Relaxed surfaces of N3Hf2Ta4 (P42/mnm)

Miller indices refer to the conventional cell with roughly a = 5.2 Å, c = 9.4 Å. A slab's termination, or an adsorbate's site, needn't be the most stable one. Unless it was free, the lattice is the bulk crystal's, which may come from another functional.

A (201) slab (20 Hf, 30 N and 40 Ta atoms), relaxed in r2SCAN with the first 33 atoms held:
90
Lattice="5.1824 0 0 0 19.5333 0 0 0 27.2913" pbc="T T F"
N 0 16.783 11.474
Hf 1.081 2.077 11.681
Ta 3.688 3.706 11.7
N 2.591 8.568 11.901
Ta 1.495 13.367 12.084
Ta 4.086 14.973 12.113
N 0 0.239 12.296
Ta 1.097 5.1 12.497
Hf 3.672 6.73 12.516
N 2.591 11.556 12.723
Hf 1.51 16.383 12.93
Ta 4.086 18.012 12.949
N 0 3.341 13.15
Ta 1.097 8.14 13.333
Ta 3.688 9.746 13.362
N 2.591 14.545 13.546
Ta 1.495 19.407 13.746
Hf 4.101 1.503 13.765
N 0 6.329 13.972
Hf 1.081 11.156 14.179
Ta 3.688 12.785 14.199
N 2.591 17.647 14.399
Ta 1.495 2.913 14.582
Ta 4.086 4.519 14.611
N 0 9.318 14.795
Ta 1.097 14.18 14.995
Hf 3.672 15.809 15.014
N 2.591 1.102 15.221
Hf 1.51 5.929 15.428
Ta 4.086 7.558 15.448
N 0 12.42 15.648
Ta 1.097 17.219 15.831
Ta 3.688 18.825 15.861
Hf 3.628 8.348 7.323
Ta 1.112 6.504 7.861
N 2.661 12.914 7.916
Ta 4.248 0.121 8.095
Hf 1.331 17.677 8.089
N 0.047 4.828 8.214
Ta 3.543 11.204 8.371
Hf 4.154 2.985 8.646
Ta 1.244 9.469 8.633
N 2.514 15.999 8.638
N 4.998 7.774 8.846
Ta 1.472 1.195 8.927
Hf 0.974 12.532 9.098
Ta 3.5 14.218 9.111
N 2.611 18.969 9.231
Ta 3.829 5.96 9.349
Ta 1.452 4.246 9.663
N 5.112 10.69 9.752
Hf 3.816 17.219 9.834
Ta 1.104 15.544 10.12
N 2.674 2.522 10.193
Ta 3.932 8.966 10.334
Hf 1.26 7.302 10.557
N 5.137 13.822 10.602
Ta 3.747 0.719 10.776
Ta 1.248 18.608 10.913
N 2.586 5.489 11.013
Hf 4.059 11.992 11.228
Ta 1.363 10.332 11.335
N 2.578 4.079 16.071
Hf 3.934 10.571 16.165
Ta 1.451 8.934 16.309
N 0.103 15.395 16.47
Ta 3.852 2.341 16.573
Hf 1.112 0.699 16.7
N 2.53 7.174 16.928
Ta 4.069 13.668 17.006
Ta 1.287 11.96 17.297
N 5.174 18.4 17.294
Hf 3.736 5.386 17.417
Ta 1.292 3.692 17.742
N 2.452 10.211 17.81
Ta 4.231 16.6 17.929
Hf 1.623 14.961 18.096
N 0.076 1.967 18.223
Ta 0.967 6.65 18.378
Ta 3.484 8.393 18.394
N 2.643 13.095 18.465
Ta 1.632 18.025 18.63
Hf 4.082 0.184 18.721
Ta 3.778 11.462 18.788
N 5.172 4.833 18.947
N 2.701 16.451 19.141
Ta 3.953 3.192 19.221
Hf 0.908 9.577 19.306
N 5.016 7.871 19.498
Ta 1.596 1.32 19.57
